Relaxed structures: Pmc21 AlInN2(100) [wurtzite (11-20)] on P63mc ZnO(11-20)

1 cell of AlInN2(100) on 1 of ZnO(11-20), with [001] along [0001]; the film is strained by −2.9% and −3.1% in the plane and +2.5% along its normal. The learned potential PET-MAD placed the film on the substrate, for up to three pairs of terminations. DFT then relaxed up to 6 Å on each side of the interface, with the rest of the substrate held and the rest of the film rigid, and the same atoms of each slab alone.

The interface (12 Al, 12 In, 24 N, 28 O and 28 Zn atoms), relaxed in r2SCAN+rVV10:
104
Lattice="5.2019 0 0 0 5.5981 0 0 0 56" pbc="T T F"
O 3.242 0.98 7.518
O 0.642 4.628 7.52
Zn 5.065 0.711 7.763
Zn 2.465 4.895 7.766
O 0.631 1.843 9.139
Zn 2.601 1.911 9.088
Zn 0 3.692 9.087
O 3.232 3.761 9.138
O 3.218 0.95 10.736
O 0.618 4.651 10.737
Zn 5.193 0.916 10.77
Zn 2.592 4.683 10.771
O 0.627 1.866 12.359
Zn 2.603 1.866 12.359
Zn 0.002 3.732 12.359
O 3.228 3.732 12.359
Zn 0.002 0.933 13.975
O 3.228 0.933 13.975
O 0.627 4.665 13.975
Zn 2.603 4.665 13.975
O 0.627 1.866 15.591
Zn 2.603 1.866 15.591
Zn 0.002 3.732 15.591
O 3.228 3.732 15.591
Zn 0.002 0.933 17.207
O 3.228 0.933 17.207
O 0.627 4.665 17.207
Zn 2.603 4.665 17.207
O 0.627 1.866 18.823
Zn 2.603 1.866 18.823
Zn 0.002 3.732 18.823
O 3.228 3.732 18.823
Zn 0.002 0.933 20.439
O 3.228 0.933 20.439
O 0.627 4.665 20.439
Zn 2.603 4.665 20.439
O 0.627 1.866 22.055
Zn 2.603 1.866 22.055
Zn 0.002 3.732 22.055
O 3.228 3.732 22.055
Zn 0.003 0.931 23.671
O 3.232 0.93 23.655
O 0.631 4.667 23.656
Zn 2.604 4.666 23.672
O 0.623 1.86 25.292
Zn 2.596 1.874 25.256
O 3.224 3.736 25.291
Zn 5.197 3.722 25.256
O 3.234 0.939 26.843
O 0.633 4.655 26.843
Zn 0.007 0.923 26.91
Zn 2.608 4.671 26.91
Zn 2.656 1.822 28.512
Zn 0.055 3.772 28.512
O 0.621 1.84 28.586
O 3.222 3.753 28.587
N 3.423 0.781 29.96
N 0.822 4.812 29.96
Al 0.064 0.9 30.063
Al 2.665 4.694 30.064
N 0.536 1.708 31.719
In 2.693 1.791 31.676
In 0.092 3.802 31.676
N 3.137 3.885 31.719
N 3.415 0.782 33.379
Al 0.063 0.907 33.392
Al 2.664 4.686 33.392
N 0.815 4.812 33.379
N 0.528 1.715 35.065
In 2.676 1.804 35.066
In 0.076 3.79 35.066
N 3.131 3.879 35.066
N 3.418 0.787 36.751
Al 0.066 0.911 36.75
Al 2.668 4.683 36.75
N 0.819 4.807 36.75
N 0.528 1.715 38.434
In 2.676 1.804 38.435
In 0.076 3.79 38.436
N 3.131 3.879 38.436
N 3.418 0.787 40.12
Al 0.066 0.911 40.12
Al 2.668 4.683 40.12
N 0.819 4.807 40.12
N 0.528 1.715 41.804
In 2.676 1.804 41.805
In 0.076 3.79 41.805
N 3.131 3.879 41.805
N 3.418 0.787 43.49
Al 0.066 0.911 43.49
Al 2.668 4.683 43.489
N 0.819 4.807 43.49
N 0.539 1.708 45.162
In 2.691 1.802 45.174
In 0.091 3.793 45.175
N 3.142 3.888 45.163
N 3.439 0.772 46.876
Al 0.087 0.922 46.859
Al 2.688 4.674 46.859
N 0.838 4.825 46.876
N 0.566 1.721 48.493
In 2.634 1.856 48.483
In 0.033 3.741 48.482
N 3.168 3.876 48.494

The strained slab of Pmc21 AlInN2(100) [wurtzite (11-20)] alone (12 Al, 12 In and 24 N atoms), relaxed in r2SCAN+rVV10:
48
Lattice="5.2019 0 0 0 5.5981 0 0 0 32" pbc="T T F"
N 3.454 0.826 6.708
N 0.854 4.769 6.708
Al 5.194 0.703 7.039
Al 2.594 4.892 7.039
In 2.707 1.835 8.403
In 0.106 3.759 8.403
N 0.558 1.691 8.521
N 3.159 3.903 8.522
N 3.404 0.803 10.146
N 0.803 4.792 10.145
Al 0.057 0.892 10.189
Al 2.658 4.703 10.189
N 0.524 1.716 11.846
In 2.672 1.805 11.847
In 0.072 3.791 11.847
N 3.127 3.88 11.847
N 3.414 0.788 13.532
Al 0.061 0.912 13.531
Al 2.664 4.684 13.531
N 0.815 4.808 13.531
N 0.524 1.716 15.216
In 2.672 1.805 15.217
In 0.072 3.791 15.217
N 3.127 3.88 15.217
N 3.414 0.788 16.901
Al 0.061 0.912 16.901
Al 2.664 4.684 16.901
N 0.815 4.808 16.901
N 0.524 1.716 18.585
In 2.672 1.805 18.586
In 0.072 3.791 18.586
N 3.127 3.88 18.587
N 3.414 0.788 20.271
Al 0.061 0.912 20.271
Al 2.664 4.684 20.27
N 0.815 4.808 20.271
N 0.535 1.709 21.944
N 3.138 3.888 21.945
In 2.687 1.803 21.956
In 0.087 3.794 21.956
Al 0.083 0.923 23.64
Al 2.684 4.675 23.64
N 3.435 0.772 23.657
N 0.834 4.826 23.657
N 0.562 1.722 25.274
In 2.63 1.857 25.264
In 0.029 3.742 25.263
N 3.164 3.877 25.275

The interface (12 Al, 12 In, 24 N, 28 O and 28 Zn atoms), relaxed in r2SCAN+rVV10:
104
Lattice="5.2019 0 0 0 5.5981 0 0 0 56" pbc="T T F"
O 3.242 0.98 7.336
O 0.642 4.628 7.339
Zn 5.065 0.711 7.582
Zn 2.465 4.895 7.584
Zn 2.601 1.911 8.907
Zn 0 3.692 8.905
O 0.631 1.843 8.958
O 3.232 3.761 8.957
O 3.218 0.95 10.554
Zn 5.193 0.916 10.588
O 0.618 4.651 10.555
Zn 2.592 4.683 10.589
O 0.627 1.866 12.177
Zn 2.603 1.866 12.177
Zn 0.002 3.732 12.177
O 3.228 3.732 12.177
Zn 0.002 0.933 13.793
O 3.228 0.933 13.793
O 0.627 4.665 13.793
Zn 2.603 4.665 13.793
O 0.627 1.866 15.409
Zn 2.603 1.866 15.409
Zn 0.002 3.732 15.409
O 3.228 3.732 15.409
Zn 0.002 0.933 17.025
O 3.228 0.933 17.025
O 0.627 4.665 17.025
Zn 2.603 4.665 17.025
O 0.627 1.866 18.641
Zn 2.603 1.866 18.641
Zn 0.002 3.732 18.641
O 3.228 3.732 18.641
Zn 0.002 0.933 20.257
O 3.228 0.933 20.257
O 0.627 4.665 20.257
Zn 2.603 4.665 20.257
O 0.627 1.866 21.873
Zn 2.603 1.866 21.873
Zn 0.002 3.732 21.873
O 3.228 3.732 21.873
O 3.224 0.932 23.487
Zn 5.196 0.927 23.475
O 0.623 4.663 23.488
Zn 2.595 4.669 23.476
O 0.626 1.866 25.077
Zn 2.598 1.866 25.105
O 3.227 3.726 25.076
Zn 5.198 3.726 25.105
O 3.22 0.93 26.719
Zn 5.191 0.922 26.668
O 0.619 4.659 26.72
Zn 2.59 4.667 26.668
O 0.647 1.879 28.245
O 3.248 3.709 28.244
Zn 2.648 1.817 28.389
Zn 0.047 3.77 28.389
In 0.045 0.998 30.064
In 2.646 4.588 30.065
N 3.12 1.056 30.152
N 0.519 4.53 30.152
N 0.783 2.018 31.747
N 3.384 3.568 31.747
Al 2.63 1.877 31.78
Al 0.029 3.709 31.78
In 0.04 0.996 33.439
In 2.64 4.59 33.439
N 3.09 1.083 33.461
N 0.488 4.503 33.461
Al 2.62 1.88 35.135
N 0.771 2.005 35.135
N 3.37 3.582 35.135
Al 0.018 3.706 35.135
In 0.028 0.988 36.82
N 3.083 1.076 36.82
N 0.48 4.51 36.819
In 2.628 4.599 36.82
Al 2.62 1.88 38.504
N 0.771 2.005 38.505
N 3.37 3.582 38.505
Al 0.018 3.706 38.505
In 0.028 0.988 40.19
N 3.083 1.076 40.19
N 0.48 4.51 40.189
In 2.628 4.599 40.19
Al 2.62 1.88 41.874
N 0.771 2.005 41.874
N 3.37 3.582 41.874
Al 0.018 3.706 41.874
In 0.028 0.988 43.559
N 3.083 1.076 43.56
N 0.48 4.51 43.558
In 2.628 4.599 43.559
Al 2.612 1.898 45.211
Al 0.01 3.689 45.211
N 0.756 1.988 45.26
N 3.356 3.599 45.26
N 3.118 1.093 46.88
N 0.515 4.496 46.877
In 0.061 0.955 46.999
In 2.662 4.634 46.998
Al 2.556 2.093 48.347
Al 5.155 3.498 48.346
N 0.818 1.97 48.681
N 3.419 3.62 48.68

The strained slab of Pmc21 AlInN2(100) [wurtzite (11-20)] alone (12 Al, 12 In and 24 N atoms), relaxed in r2SCAN+rVV10:
48
Lattice="5.2019 0 0 0 5.5981 0 0 0 32" pbc="T T F"
In 5.194 0.95 6.716
N 3.118 1.059 6.725
N 0.517 4.523 6.724
In 2.593 4.633 6.715
N 0.792 2.025 8.335
N 3.392 3.559 8.335
Al 2.64 1.866 8.354
Al 0.039 3.718 8.354
In 0.039 0.996 10.034
In 2.639 4.588 10.033
N 3.088 1.083 10.059
N 0.487 4.501 10.059
Al 2.618 1.88 11.729
N 0.769 2.004 11.729
N 3.368 3.582 11.73
Al 0.016 3.706 11.729
In 0.026 0.987 13.414
N 3.082 1.076 13.415
N 0.478 4.51 13.413
In 2.626 4.599 13.414
Al 2.618 1.88 15.099
N 0.769 2.004 15.099
N 3.368 3.582 15.099
Al 0.016 3.706 15.099
In 0.026 0.987 16.784
N 3.082 1.076 16.784
N 0.478 4.51 16.783
In 2.626 4.599 16.784
Al 2.618 1.88 18.468
N 0.769 2.004 18.469
N 3.368 3.582 18.469
Al 0.016 3.706 18.468
In 0.026 0.987 20.154
N 3.082 1.076 20.154
N 0.478 4.51 20.153
In 2.626 4.599 20.154
Al 2.61 1.897 21.806
Al 0.008 3.689 21.805
N 0.754 1.988 21.854
N 3.354 3.599 21.854
N 3.116 1.093 23.474
N 0.513 4.495 23.472
In 0.059 0.955 23.593
In 2.66 4.634 23.592
Al 2.554 2.093 24.941
Al 5.154 3.498 24.94
N 0.816 1.97 25.275
N 3.417 3.62 25.275
